Relaxed structures: Pm-3m KZnF3(100) on P63/mmc WS2(0001)

5 cells of KZnF3(100) on 9 of WS2(0001), with [011] along [1-100]; the film is strained by −0.1% and −3.9% in the plane and +1.8% along its normal. The learned potential PET-MAD placed the film on the substrate, for up to three pairs of terminations. DFT then relaxed up to 6 Å on each side of the interface, with the rest of the substrate held and the rest of the film rigid, and the same atoms of each slab alone.

The interface (75 F, 25 K, 72 S, 36 W and 25 Zn atoms), relaxed in r2SCAN+rVV10:
233
Lattice="0 5.4861 0 -14.2533 -2.7431 0 0 0 56" pbc="T T F"
S -12.668 -1.83 6.579
S -11.085 0.913 6.579
S -7.917 0.913 6.579
S -4.75 0.913 6.579
S -1.583 0.913 6.579
S -9.501 3.656 6.579
S -6.334 3.656 6.579
S -3.166 3.656 6.579
S 0.001 3.656 6.579
W -11.086 -0.916 8.14
W -7.919 -0.916 8.14
W -12.67 1.827 8.14
W -9.503 1.827 8.14
W -6.335 1.827 8.14
W -3.168 1.827 8.14
W -0.001 1.827 8.14
W -4.752 4.57 8.14
W -1.584 4.57 8.14
S -12.669 -1.829 9.703
S -9.502 -1.829 9.703
S -11.086 0.914 9.703
S -7.918 0.914 9.703
S -4.751 0.914 9.703
S -1.584 0.914 9.703
S -6.335 3.657 9.703
S -3.167 3.657 9.703
S 0 3.657 9.703
S -11.086 -0.914 12.755
S -7.919 -0.914 12.755
S -4.751 -0.914 12.755
S -12.67 1.829 12.755
S -9.502 1.829 12.755
S -6.335 1.829 12.755
S -3.167 1.829 12.755
S 0 1.829 12.755
S -1.584 4.572 12.755
W -12.67 -1.829 14.317
W -9.502 -1.829 14.317
W -11.086 0.914 14.317
W -7.919 0.914 14.317
W -4.751 0.914 14.317
W -1.584 0.914 14.317
W -6.335 3.657 14.317
W -3.167 3.657 14.317
W 0 3.657 14.317
S -11.086 -0.914 15.879
S -7.919 -0.914 15.879
S -4.751 -0.914 15.879
S -12.67 1.829 15.879
S -9.502 1.829 15.879
S -6.335 1.829 15.879
S -3.167 1.829 15.879
S 0 1.829 15.879
S -1.584 4.572 15.879
S -12.67 -1.829 18.965
S -9.502 -1.829 18.965
S -11.086 0.914 18.965
S -7.919 0.914 18.965
S -4.751 0.914 18.965
S -1.584 0.914 18.965
S -6.335 3.657 18.965
S -3.167 3.657 18.965
S 0 3.657 18.965
W -11.086 -0.914 20.527
W -7.919 -0.914 20.527
W -4.751 -0.914 20.527
W -12.67 1.829 20.527
W -9.502 1.829 20.527
W -6.335 1.829 20.527
W -3.167 1.829 20.527
W 0 1.829 20.527
W -1.584 4.572 20.527
S -12.67 -1.829 22.089
S -9.502 -1.829 22.089
S -11.086 0.914 22.089
S -7.919 0.914 22.089
S -4.751 0.914 22.089
S -1.584 0.914 22.089
S -6.335 3.657 22.089
S -3.167 3.657 22.089
S 0 3.657 22.089
S -14.227 -2.636 25.199
S -12.641 0.106 25.19
S -9.473 0.112 25.207
S -6.31 0.106 25.192
S -3.136 0.108 25.202
S -11.051 2.849 25.195
S -4.717 2.849 25.191
S -7.889 2.853 25.204
S -1.554 2.856 25.208
W -14.216 -0.805 26.759
W -11.065 -0.806 26.756
W -7.886 -0.803 26.765
W -4.728 -0.809 26.753
W -12.637 1.934 26.753
W -9.473 1.94 26.768
W -6.296 1.936 26.754
W -3.143 1.939 26.763
W -1.554 4.684 26.77
S -14.212 -2.629 28.316
S -12.64 0.111 28.327
S -9.486 0.108 28.322
S -6.306 0.113 28.319
S -3.156 0.112 28.318
S -11.059 2.857 28.316
S -7.868 2.854 28.32
S -4.718 2.855 28.323
S -1.548 2.85 28.324
F -14.199 -1.198 31.025
F -11.362 -1.205 31.008
F -8.499 -1.195 31.047
F -14.199 1.533 31.025
F -11.375 1.528 31.006
F -8.512 1.544 31.049
F -5.661 1.534 30.993
F -2.816 1.546 31.04
F -5.645 4.273 30.991
F -2.811 4.28 31.042
Zn -9.933 0.169 31.058
Zn -4.23 0.17 31.078
Zn -12.785 2.913 31.09
Zn -7.084 2.913 31.066
Zn -1.381 2.912 31.055
K -12.784 0.178 33.042
K -7.086 0.179 33.038
K -1.382 0.178 33.041
K -9.929 2.922 33.039
K -4.23 2.922 33.039
F -9.952 0.179 33.068
F -4.253 0.18 33.075
F -12.776 2.923 33.081
F -7.057 2.923 33.07
F -1.373 2.922 33.068
F -14.207 -1.184 35.105
F -11.361 -1.182 35.109
F -8.509 -1.188 35.095
Zn -9.933 0.186 35.116
Zn -4.233 0.186 35.122
F -14.211 1.56 35.104
F -11.353 1.562 35.109
F -8.504 1.555 35.094
F -5.651 1.564 35.111
F -2.805 1.556 35.099
Zn -12.783 2.929 35.126
Zn -7.08 2.93 35.118
Zn -1.38 2.929 35.115
F -5.663 4.307 35.111
F -2.807 4.3 35.098
K -12.783 0.187 37.155
F -9.932 0.187 37.155
K -7.082 0.187 37.155
F -4.231 0.187 37.155
K -1.38 0.187 37.155
F -12.783 2.93 37.155
K -9.932 2.93 37.155
F -7.082 2.93 37.155
K -4.231 2.93 37.155
F -1.38 2.93 37.155
F -14.208 -1.185 39.208
F -11.358 -1.185 39.208
F -8.507 -1.185 39.208
Zn -9.932 0.187 39.208
Zn -4.231 0.187 39.208
F -14.208 1.558 39.208
F -11.358 1.558 39.208
F -8.507 1.558 39.208
F -5.656 1.558 39.208
F -2.806 1.558 39.208
Zn -12.783 2.93 39.208
Zn -7.082 2.93 39.208
Zn -1.38 2.93 39.208
F -5.656 4.301 39.208
F -2.806 4.301 39.208
K -12.783 0.187 41.262
F -9.932 0.187 41.262
K -7.082 0.187 41.262
F -4.231 0.187 41.262
K -1.38 0.187 41.262
F -12.783 2.93 41.262
K -9.932 2.93 41.262
F -7.082 2.93 41.262
K -4.231 2.93 41.262
F -1.38 2.93 41.262
F -14.208 -1.185 43.316
F -11.358 -1.185 43.316
F -8.507 -1.185 43.316
Zn -9.932 0.187 43.316
Zn -4.231 0.187 43.316
F -14.208 1.558 43.316
F -11.358 1.558 43.316
F -8.507 1.558 43.316
F -5.656 1.558 43.316
F -2.806 1.558 43.316
Zn -12.783 2.93 43.316
Zn -7.082 2.93 43.316
Zn -1.38 2.93 43.316
F -5.656 4.301 43.316
F -2.806 4.301 43.316
K -12.784 0.186 45.336
K -7.083 0.186 45.336
K -1.382 0.186 45.336
K -9.934 2.929 45.336
K -4.232 2.929 45.336
F -9.933 0.187 45.361
F -4.231 0.188 45.361
F -12.783 2.93 45.361
F -7.082 2.93 45.361
F -1.381 2.93 45.361
F -14.208 -1.184 47.384
F -11.358 -1.185 47.384
F -8.506 -1.184 47.384
Zn -9.934 0.187 47.423
Zn -4.232 0.187 47.423
F -14.209 1.558 47.384
F -11.357 1.559 47.384
F -8.507 1.558 47.384
F -5.656 1.559 47.384
F -2.806 1.558 47.384
Zn -12.784 2.93 47.423
Zn -7.083 2.93 47.423
Zn -1.382 2.93 47.423
F -5.657 4.301 47.384
F -2.805 4.302 47.384
K -12.783 0.19 49.309
K -7.082 0.19 49.309
K -1.38 0.19 49.309
K -9.932 2.933 49.309
K -4.231 2.933 49.309
F -9.935 0.189 49.449
F -4.234 0.189 49.449
F -12.786 2.932 49.449
F -7.085 2.932 49.449
F -1.383 2.932 49.449

The strained slab of Pm-3m KZnF3(100) alone (75 F, 25 K and 25 Zn atoms), relaxed in r2SCAN+rVV10:
125
Lattice="0 5.4861 0 -14.2533 -2.7431 0 0 0 32" pbc="T T F"
F -14.194 -1.102 6.764
F -11.344 -1.102 6.764
F -8.492 -1.102 6.764
F -14.194 1.641 6.764
F -11.343 1.641 6.764
F -8.493 1.641 6.764
F -5.642 1.641 6.764
F -2.792 1.641 6.764
F -5.642 4.384 6.764
F -2.791 4.384 6.764
Zn -9.918 0.269 6.852
Zn -4.217 0.269 6.852
Zn -12.769 3.012 6.852
Zn -7.067 3.012 6.852
Zn -1.366 3.012 6.852
K -12.768 0.269 8.794
K -7.067 0.269 8.794
K -1.365 0.269 8.794
K -9.917 3.012 8.794
K -4.216 3.012 8.794
F -9.918 0.269 8.854
F -4.217 0.269 8.854
F -12.769 3.012 8.854
F -7.067 3.012 8.854
F -1.366 3.012 8.854
F -14.193 -1.104 10.889
F -11.342 -1.103 10.889
F -8.492 -1.104 10.889
Zn -9.917 0.268 10.901
Zn -4.216 0.268 10.901
F -14.193 1.64 10.889
F -11.342 1.639 10.889
F -8.492 1.64 10.889
F -5.641 1.639 10.889
F -2.791 1.64 10.889
Zn -12.768 3.011 10.901
Zn -7.066 3.011 10.901
Zn -1.365 3.011 10.901
F -5.641 4.383 10.889
F -2.79 4.382 10.889
K -12.767 0.267 12.938
F -9.917 0.267 12.938
K -7.066 0.267 12.938
F -4.215 0.267 12.938
K -1.365 0.267 12.938
F -12.767 3.01 12.938
K -9.917 3.01 12.938
F -7.066 3.01 12.938
K -4.215 3.01 12.938
F -1.365 3.01 12.938
F -14.193 -1.104 14.992
F -11.342 -1.104 14.992
F -8.491 -1.104 14.992
Zn -9.917 0.267 14.992
Zn -4.215 0.267 14.992
F -14.193 1.639 14.992
F -11.342 1.639 14.992
F -8.491 1.639 14.992
F -5.641 1.639 14.992
F -2.79 1.639 14.992
Zn -12.767 3.01 14.992
Zn -7.066 3.01 14.992
Zn -1.365 3.01 14.992
F -5.641 4.382 14.992
F -2.79 4.382 14.992
K -12.767 0.267 17.045
F -9.917 0.267 17.045
K -7.066 0.267 17.045
F -4.215 0.267 17.045
K -1.365 0.267 17.045
F -12.767 3.01 17.045
K -9.917 3.01 17.045
F -7.066 3.01 17.045
K -4.215 3.01 17.045
F -1.365 3.01 17.045
F -14.193 -1.104 19.099
F -11.342 -1.104 19.099
F -8.491 -1.104 19.099
Zn -9.917 0.267 19.099
Zn -4.215 0.267 19.099
F -14.193 1.639 19.099
F -11.342 1.639 19.099
F -8.491 1.639 19.099
F -5.641 1.639 19.099
F -2.79 1.639 19.099
Zn -12.767 3.01 19.099
Zn -7.066 3.01 19.099
Zn -1.365 3.01 19.099
F -5.641 4.382 19.099
F -2.79 4.382 19.099
K -12.769 0.266 21.119
F -9.917 0.268 21.144
K -7.067 0.266 21.119
F -4.216 0.268 21.144
K -1.366 0.266 21.119
F -12.768 3.011 21.144
K -9.918 3.009 21.119
F -7.066 3.011 21.144
K -4.217 3.009 21.119
F -1.365 3.011 21.144
F -14.192 -1.104 23.167
F -11.342 -1.104 23.167
F -8.491 -1.104 23.167
Zn -9.918 0.268 23.206
Zn -4.217 0.267 23.206
F -14.193 1.639 23.167
F -11.341 1.639 23.167
F -8.492 1.639 23.167
F -5.64 1.639 23.167
F -2.79 1.639 23.167
Zn -12.769 3.011 23.206
Zn -7.067 3.011 23.206
Zn -1.366 3.011 23.206
F -5.641 4.382 23.167
F -2.789 4.382 23.167
K -12.767 0.27 25.092
K -7.066 0.27 25.092
K -1.364 0.27 25.092
K -9.916 3.013 25.092
K -4.215 3.013 25.092
F -9.92 0.269 25.232
F -4.218 0.269 25.232
F -12.77 3.012 25.232
F -7.069 3.012 25.232
F -1.368 3.012 25.232

The interface (75 F, 25 K, 72 S, 36 W and 25 Zn atoms), relaxed in r2SCAN+rVV10:
233
Lattice="0 5.4861 0 -14.2533 -2.7431 0 0 0 57.6" pbc="T T F"
S -12.668 -1.83 7.282
S -11.085 0.913 7.282
S -7.917 0.913 7.282
S -4.75 0.913 7.282
S -1.583 0.913 7.282
S -9.501 3.656 7.282
S -6.334 3.656 7.282
S -3.166 3.656 7.282
S 0.001 3.656 7.282
W -11.086 -0.916 8.844
W -7.919 -0.916 8.844
W -12.67 1.827 8.844
W -9.503 1.827 8.844
W -6.335 1.827 8.844
W -3.168 1.827 8.844
W -0.001 1.827 8.844
W -4.752 4.57 8.844
W -1.584 4.57 8.844
S -12.669 -1.829 10.406
S -9.502 -1.829 10.406
S -11.086 0.914 10.406
S -7.918 0.914 10.406
S -4.751 0.914 10.406
S -1.584 0.914 10.406
S -6.335 3.657 10.406
S -3.167 3.657 10.406
S 0 3.657 10.406
S -11.086 -0.914 13.459
S -7.919 -0.914 13.459
S -4.751 -0.914 13.459
S -12.67 1.829 13.459
S -9.502 1.829 13.459
S -6.335 1.829 13.459
S -3.167 1.829 13.459
S 0 1.829 13.459
S -1.584 4.572 13.459
W -12.67 -1.829 15.02
W -9.502 -1.829 15.02
W -11.086 0.914 15.02
W -7.919 0.914 15.02
W -4.751 0.914 15.02
W -1.584 0.914 15.02
W -6.335 3.657 15.02
W -3.167 3.657 15.02
W 0 3.657 15.02
S -11.086 -0.914 16.582
S -7.919 -0.914 16.582
S -4.751 -0.914 16.582
S -12.67 1.829 16.582
S -9.502 1.829 16.582
S -6.335 1.829 16.582
S -3.167 1.829 16.582
S 0 1.829 16.582
S -1.584 4.572 16.582
S -12.67 -1.829 19.668
S -9.502 -1.829 19.668
S -11.086 0.914 19.668
S -7.919 0.914 19.668
S -4.751 0.914 19.668
S -1.584 0.914 19.668
S -6.335 3.657 19.668
S -3.167 3.657 19.668
S 0 3.657 19.668
W -11.086 -0.914 21.23
W -7.919 -0.914 21.23
W -4.751 -0.914 21.23
W -12.67 1.829 21.23
W -9.502 1.829 21.23
W -6.335 1.829 21.23
W -3.167 1.829 21.23
W 0 1.829 21.23
W -1.584 4.572 21.23
S -12.67 -1.829 22.792
S -9.502 -1.829 22.792
S -11.086 0.914 22.792
S -7.919 0.914 22.792
S -4.751 0.914 22.792
S -1.584 0.914 22.792
S -6.335 3.657 22.792
S -3.167 3.657 22.792
S 0 3.657 22.792
S -11.088 -0.919 25.88
S -7.92 -0.918 25.881
S -12.669 1.824 25.88
S -9.502 1.825 25.881
S -6.335 1.824 25.881
S -3.169 1.824 25.881
S -0.002 1.825 25.881
S -4.752 4.567 25.88
S -1.584 4.568 25.881
W -12.672 -1.834 27.444
W -11.086 0.909 27.444
W -7.918 0.911 27.444
W -4.752 0.91 27.444
W -1.586 0.911 27.444
W -9.505 3.653 27.444
W -6.335 3.652 27.444
W -3.168 3.652 27.444
W 0.001 3.653 27.444
S -11.092 -0.917 29.006
S -7.92 -0.921 29.003
S -12.665 1.826 29.007
S -9.503 1.823 29.009
S -6.332 1.824 29.01
S -3.173 1.824 29.01
S -0.001 1.823 29.008
S -4.751 4.57 29.004
S -1.583 4.566 29.004
F -13.368 -2.297 31.881
F -10.515 0.449 31.882
F -4.814 0.457 31.883
F -7.667 3.174 31.879
F -1.964 3.176 31.88
K -13.367 0.442 32.048
K -7.666 0.455 32.045
K -1.964 0.453 32.046
K -10.515 3.182 32.048
K -4.814 3.175 32.05
Zn -13.367 -2.3 33.901
F -11.938 -0.933 33.948
F -9.088 -0.926 33.944
F -6.24 -0.929 33.941
Zn -10.516 0.442 33.902
Zn -4.815 0.442 33.902
Zn -7.666 3.186 33.901
Zn -1.964 3.186 33.901
F -3.391 4.555 33.944
F -0.543 4.561 33.945
F -11.946 1.81 33.95
F -9.093 1.817 33.954
F -6.241 1.814 33.955
F -3.387 1.812 33.956
F -0.535 1.818 33.952
F -13.367 -2.302 35.959
K -13.367 0.442 35.986
F -10.516 0.441 35.959
K -7.665 0.443 35.986
F -4.815 0.439 35.959
K -1.964 0.443 35.986
K -10.516 3.185 35.986
F -7.665 3.188 35.959
K -4.815 3.185 35.986
F -1.964 3.188 35.959
Zn -13.367 -2.301 38.006
F -11.941 -0.929 38.006
F -9.091 -0.929 38.006
F -6.24 -0.929 38.006
Zn -10.516 0.442 38.006
Zn -4.815 0.442 38.006
F -11.941 1.814 38.006
F -9.091 1.814 38.006
F -6.24 1.814 38.006
F -3.39 1.814 38.006
F -0.539 1.814 38.006
Zn -7.666 3.185 38.006
Zn -1.964 3.185 38.006
F -3.39 4.557 38.006
F -0.539 4.557 38.006
F -13.367 -2.301 40.06
K -13.367 0.442 40.06
F -10.516 0.442 40.06
K -7.666 0.442 40.06
F -4.815 0.442 40.06
K -1.964 0.442 40.06
K -10.516 3.185 40.06
F -7.666 3.185 40.06
K -4.815 3.185 40.06
F -1.964 3.185 40.06
Zn -13.367 -2.301 42.113
F -11.941 -0.929 42.113
F -9.091 -0.929 42.113
F -6.24 -0.929 42.113
Zn -10.516 0.442 42.113
Zn -4.815 0.442 42.113
F -11.941 1.814 42.113
F -9.091 1.814 42.113
F -6.24 1.814 42.113
F -3.39 1.814 42.113
F -0.539 1.814 42.113
Zn -7.666 3.185 42.113
Zn -1.964 3.185 42.113
F -3.39 4.557 42.113
F -0.539 4.557 42.113
F -13.367 -2.301 44.167
K -13.367 0.442 44.167
F -10.516 0.442 44.167
K -7.666 0.442 44.167
F -4.815 0.442 44.167
K -1.964 0.442 44.167
K -10.516 3.185 44.167
F -7.666 3.185 44.167
K -4.815 3.185 44.167
F -1.964 3.185 44.167
Zn -13.369 -2.3 46.206
F -11.943 -0.929 46.214
F -9.092 -0.928 46.213
F -6.242 -0.929 46.214
Zn -10.518 0.443 46.206
Zn -4.817 0.443 46.206
F -11.943 1.815 46.213
F -9.092 1.814 46.214
F -6.241 1.815 46.213
F -3.391 1.814 46.214
F -0.54 1.815 46.213
Zn -7.668 3.186 46.206
Zn -1.966 3.186 46.206
F -3.39 4.559 46.213
F -0.54 4.557 46.214
F -13.368 -2.3 48.251
K -13.37 0.444 48.315
F -10.518 0.444 48.251
K -7.668 0.444 48.315
F -4.816 0.444 48.251
K -1.967 0.444 48.315
K -10.519 3.187 48.315
F -7.667 3.187 48.251
K -4.817 3.187 48.315
F -1.966 3.187 48.251
Zn -13.369 -2.298 50.258
F -11.945 -0.925 50.337
F -9.092 -0.927 50.338
F -6.244 -0.925 50.337
Zn -10.518 0.445 50.258
Zn -4.817 0.445 50.258
F -11.943 1.816 50.338
F -9.095 1.818 50.337
F -6.242 1.816 50.338
F -3.393 1.818 50.337
F -0.54 1.816 50.338
Zn -7.668 3.188 50.258
Zn -1.966 3.188 50.258
F -3.391 4.559 50.338
F -0.543 4.561 50.337

The strained slab of Pm-3m KZnF3(100) alone (75 F, 25 K and 25 Zn atoms), relaxed in r2SCAN+rVV10:
125
Lattice="0 5.4861 0 -14.2533 -2.7431 0 0 0 32" pbc="T T F"
F -13.37 -2.305 6.768
F -10.519 0.438 6.768
F -4.818 0.438 6.768
F -7.668 3.182 6.768
F -1.967 3.182 6.768
K -13.368 0.439 6.908
K -7.667 0.439 6.908
K -1.965 0.439 6.908
K -10.517 3.182 6.908
K -4.816 3.182 6.908
Zn -13.369 -2.306 8.793
F -11.941 -0.935 8.832
F -9.092 -0.934 8.831
F -6.24 -0.935 8.832
Zn -10.518 0.437 8.793
Zn -4.817 0.437 8.793
F -11.943 1.809 8.831
F -9.091 1.808 8.832
F -6.241 1.809 8.831
F -3.389 1.808 8.832
F -0.54 1.81 8.831
Zn -7.667 3.18 8.793
Zn -1.966 3.18 8.793
F -3.391 4.553 8.831
F -0.539 4.551 8.832
F -13.368 -2.306 10.854
K -13.367 0.437 10.878
F -10.517 0.437 10.854
K -7.666 0.437 10.878
F -4.816 0.437 10.854
K -1.964 0.437 10.878
K -10.516 3.18 10.878
F -7.666 3.18 10.854
K -4.815 3.18 10.878
F -1.965 3.18 10.854
Zn -13.367 -2.306 12.9
F -11.942 -0.935 12.9
F -9.091 -0.935 12.9
F -6.24 -0.935 12.9
Zn -10.516 0.437 12.9
Zn -4.815 0.437 12.9
F -11.942 1.808 12.9
F -9.091 1.808 12.9
F -6.24 1.808 12.9
F -3.39 1.808 12.9
F -0.539 1.808 12.9
Zn -7.666 3.18 12.9
Zn -1.964 3.18 12.9
F -3.39 4.551 12.9
F -0.539 4.551 12.9
F -13.367 -2.306 14.954
K -13.367 0.437 14.954
F -10.516 0.437 14.954
K -7.666 0.437 14.954
F -4.815 0.437 14.954
K -1.964 0.437 14.954
K -10.516 3.18 14.954
F -7.666 3.18 14.954
K -4.815 3.18 14.954
F -1.964 3.18 14.954
Zn -13.367 -2.306 17.007
F -11.942 -0.935 17.007
F -9.091 -0.935 17.007
F -6.24 -0.935 17.007
Zn -10.516 0.437 17.007
Zn -4.815 0.437 17.007
F -11.942 1.808 17.007
F -9.091 1.808 17.007
F -6.24 1.808 17.007
F -3.39 1.808 17.007
F -0.539 1.808 17.007
Zn -7.666 3.18 17.007
Zn -1.964 3.18 17.007
F -3.39 4.551 17.007
F -0.539 4.551 17.007
F -13.367 -2.306 19.061
K -13.367 0.437 19.061
F -10.516 0.437 19.061
K -7.666 0.437 19.061
F -4.815 0.437 19.061
K -1.964 0.437 19.061
K -10.516 3.18 19.061
F -7.666 3.18 19.061
K -4.815 3.18 19.061
F -1.964 3.18 19.061
Zn -13.369 -2.306 21.1
F -11.943 -0.935 21.108
F -9.092 -0.933 21.107
F -6.242 -0.935 21.108
Zn -10.518 0.437 21.1
Zn -4.817 0.437 21.1
F -11.943 1.81 21.107
F -9.092 1.808 21.108
F -6.241 1.81 21.107
F -3.391 1.808 21.108
F -0.54 1.81 21.107
Zn -7.668 3.18 21.1
Zn -1.966 3.18 21.1
F -3.391 4.553 21.107
F -0.54 4.551 21.108
F -13.369 -2.305 23.145
F -10.518 0.438 23.145
F -4.817 0.438 23.145
F -7.667 3.181 23.145
F -1.966 3.181 23.145
K -13.37 0.439 23.209
K -7.668 0.439 23.209
K -1.967 0.439 23.209
K -10.519 3.182 23.209
K -4.818 3.182 23.209
Zn -13.369 -2.304 25.152
F -11.945 -0.93 25.231
F -9.092 -0.932 25.232
F -6.244 -0.93 25.231
Zn -10.518 0.439 25.152
Zn -4.817 0.439 25.152
F -11.943 1.811 25.232
F -9.095 1.813 25.231
F -6.242 1.811 25.232
F -3.393 1.813 25.231
F -0.54 1.811 25.232
Zn -7.668 3.182 25.152
Zn -1.966 3.182 25.152
F -3.391 4.554 25.232
F -0.543 4.556 25.231
